Relaxed structures: R-3m KErS2(0001) on P-3m1 MgI2(0001)

2 cells of KErS2(0001) on 2 of MgI2(0001), with [11-20] along [11-20]; the film is strained by +4.4% and +4.4% in the plane and −3.2% along its normal. The learned potential PET-MAD placed the film on the substrate, for up to three pairs of terminations. DFT then relaxed up to 6 Å on each side of the interface, with the rest of the substrate held and the rest of the film rigid, and the same atoms of each slab alone.

The interface (6 Er, 12 I, 6 K, 6 Mg and 12 S atoms), relaxed in r2SCAN+rVV10:
42
Lattice="4.1553 0 0 0 7.1972 0 0 0 53.76" pbc="T T F"
I 2.075 1.196 6.751
I 4.152 4.794 6.751
Mg 2.073 3.593 8.405
Mg 4.15 7.192 8.405
I 4.151 2.395 10.066
I 2.073 5.993 10.066
I 2.078 1.2 13.586
I 0 4.798 13.586
Mg 0 0 15.251
Mg 2.078 3.599 15.251
I 0 2.399 16.917
I 2.078 5.998 16.917
I 2.086 1.179 20.41
I 0.008 4.772 20.434
Mg 2.086 3.559 22.116
Mg 0.009 7.188 22.063
I 2.087 5.994 23.75
I 0.008 2.35 23.774
K 0.015 4.77 26.517
S 2.093 3.549 28.252
S 0.016 7.139 28.283
Er 0.016 2.309 29.639
Er 2.093 5.975 29.692
S 2.093 1.161 31.068
S 0.016 4.728 31.063
K 2.094 3.544 33.188
K 0.016 7.142 33.188
S 0.015 2.343 35.308
S 2.093 5.941 35.308
Er 2.094 1.145 36.703
Er 0.016 4.743 36.703
S 2.094 3.543 38.098
S 0.016 7.142 38.098
K 0.016 2.344 40.217
K 2.094 5.943 40.217
S 2.092 1.121 42.323
S 0.014 4.767 42.32
Er 2.089 3.516 43.726
Er 0.013 7.165 43.789
S 0.016 2.359 45.16
S 2.092 5.923 45.215
K 0.015 4.707 47.008

The strained slab of R-3m KErS2(0001) alone (6 Er, 6 K and 12 S atoms), relaxed in r2SCAN+rVV10:
24
Lattice="4.1553 0 0 0 7.1972 0 0 0 34.56" pbc="T T F"
K 0.017 4.763 7.048
S 2.095 3.55 8.814
S 0.017 7.118 8.861
Er 0.018 2.299 10.205
Er 2.095 5.961 10.265
S 2.095 1.156 11.633
S 0.017 4.712 11.636
K 2.096 3.535 13.762
K 0.018 7.134 13.762
S 0.017 2.335 15.883
S 2.095 5.933 15.883
Er 2.096 1.137 17.278
Er 0.018 4.735 17.278
S 2.096 3.535 18.672
S 0.018 7.134 18.672
K 0.018 2.336 20.792
K 2.096 5.934 20.792
S 2.094 1.113 22.897
S 0.016 4.759 22.895
Er 2.091 3.508 24.3
Er 0.015 7.157 24.364
S 0.018 2.351 25.735
S 2.095 5.915 25.79
K 0.018 4.698 27.582
